Relaxed structures: Si0.125Ge0.875/Si on Si0.75Ge0.25(001)

Each layer is strained to the substrate's lattice, and an alloy is one quasirandom cell.

A superlattice of the two layers (Ge41Si55), relaxed in r2SCAN:
96
Lattice="7.7584 0 0 0 7.7584 0 0 0 33.3261" pbc="T T T"
Si 0.026 0.007 0.718
Ge 3.852 0.001 0.706
Ge 0.001 3.874 0.694
Ge 3.878 3.877 0.68
Si 1.917 0.006 2.11
Ge 5.842 0.005 2.109
Ge 1.944 3.874 2.134
Ge 5.814 3.874 2.133
Ge 1.936 5.852 3.531
Ge 1.962 1.907 3.555
Ge 5.794 1.933 3.578
Ge 5.821 5.824 3.555
Ge 0.003 1.936 4.989
Si 3.873 1.932 4.982
Ge 0.004 5.822 4.996
Ge 3.874 5.826 4.985
Ge 0 0.006 6.438
Ge 3.879 0.028 6.406
Ge 0.004 3.873 6.433
Ge 3.874 3.85 6.401
Ge 1.949 0.009 7.864
Ge 5.81 0.009 7.864
Ge 1.945 3.869 7.87
Ge 5.814 3.87 7.869
Ge 1.963 1.935 9.327
Ge 5.796 1.931 9.332
Ge 1.94 5.822 9.296
Ge 5.819 5.826 9.301
Si 3.876 1.933 10.735
Ge 3.876 5.823 10.736
Ge 0.004 1.908 10.759
Ge 0.004 5.851 10.758
Ge 3.879 3.85 12.139
Si 0.025 0.005 12.19
Ge 3.852 0.027 12.162
Ge 0 3.875 12.169
Si 1.922 0.01 13.571
Ge 5.837 0.01 13.572
Ge 1.948 3.87 13.596
Ge 5.81 3.869 13.597
Ge 1.962 1.906 15.022
Ge 5.794 1.932 15.047
Ge 5.816 5.825 15.013
Ge 1.941 5.852 14.988
Ge 0.005 1.934 16.461
Si 3.872 1.928 16.452
Ge 0.006 5.824 16.452
Ge 3.872 5.83 16.452
Si 3.878 0.024 17.83
Si 0.006 3.88 17.838
Si 3.872 3.855 17.81
Si 0.001 7.757 17.849
Si 1.944 0.004 19.18
Si 5.814 0.004 19.178
Si 1.946 3.876 19.174
Si 5.812 3.876 19.163
Si 1.94 1.941 20.527
Si 5.818 1.943 20.523
Si 1.944 5.818 20.521
Si 5.815 5.816 20.517
Si -0.001 1.941 21.871
Si 3.88 1.941 21.873
Si -0.001 5.818 21.865
Si 3.88 5.818 21.871
Si 3.88 0 23.218
Si 0 3.881 23.217
Si 3.88 3.88 23.219
Si 0 7.757 23.216
Si 1.94 0 24.565
Si 5.819 0 24.566
Si 1.939 3.88 24.565
Si 5.819 3.88 24.565
Si 1.94 1.941 25.913
Si 5.819 1.94 25.913
Si 1.94 5.818 25.914
Si 5.819 5.819 25.913
Si 0 1.941 27.259
Si 3.88 1.942 27.263
Si 0 5.818 27.259
Si 3.88 5.817 27.262
Si 0 0 28.603
Si 3.88 -0.001 28.606
Si 3.882 3.88 28.616
Si 7.757 3.879 28.609
Si 1.938 7.757 29.949
Si 1.935 3.881 29.957
Si 5.824 3.881 29.968
Si 5.821 7.757 29.95
Si 1.933 1.935 31.296
Si 5.826 1.93 31.306
Si 1.933 5.823 31.302
Si 5.826 5.829 31.312
Si 3.875 1.932 32.629
Si 3.875 5.825 32.632
Si 0.005 1.911 32.655
Si 0.005 5.848 32.665
